Relaxed point defects in Na2Rh12Ge7 (P-6)

Each is one defect in a periodic cell, named by the atoms that it adds and removes. Nearby atoms may have rearranged, and its site needn't be the most stable one. Unless it was free, the lattice is the bulk crystal's, which may come from another functional.

One interstitial He atom (Ge14HeNa4Rh24), relaxed in r2SCAN with the lattice free:
43
Lattice="0 0 -7.827 -4.907 -8.4991 0 -4.907 8.4991 0" pbc="T T T"
Rh -2.984 1.493 -7.811
Rh -7.087 1.829 -7.811
Rh -4.744 5.214 -7.811
Rh -4.064 -5.989 -5.858
Na -4.938 -2.821 -5.858
Rh -8.119 -1.994 -5.858
Rh -2.632 -0.479 -5.858
He -0.031 0.012 -5.858
Ge -7.385 0.379 -5.858
Rh -5.049 1.082 -5.858
Ge -1.579 1.96 -5.858
Rh -3.356 3.631 -5.858
Rh -6.41 3.823 -5.858
Ge -5.851 6.198 -5.858
Rh -5.883 -5.146 -3.887
Ge -3.479 -4.637 -3.882
Ge -7.241 -3.176 -3.882
Rh -2.452 -2.476 -3.887
Rh -6.48 -0.839 -3.887
Ge -4.095 -0.649 -3.882
Rh -2.984 1.493 -3.905
Rh -7.087 1.829 -3.905
Ge -4.938 2.845 -3.88
Rh -4.744 5.214 -3.905
Na -0.031 0.012 -3.792
Rh -4.075 -6.082 -1.944
Na -4.938 -2.821 -1.944
Rh -8.195 -1.938 -1.944
Rh -2.546 -0.442 -1.944
Ge -7.472 0.393 -1.944
Rh -5.069 1.025 -1.944
Ge -1.548 1.878 -1.944
Rh -3.296 3.643 -1.944
Rh -6.45 3.869 -1.944
Ge -5.796 6.266 -1.944
Na -0.031 0.012 -0.096
Rh -5.883 -5.146 -0.002
Ge -3.479 -4.637 -0.007
Ge -7.241 -3.176 -0.007
Rh -2.452 -2.476 -0.002
Rh -6.48 -0.839 -0.002
Ge -4.095 -0.649 -0.007
Ge -4.938 2.845 -0.009
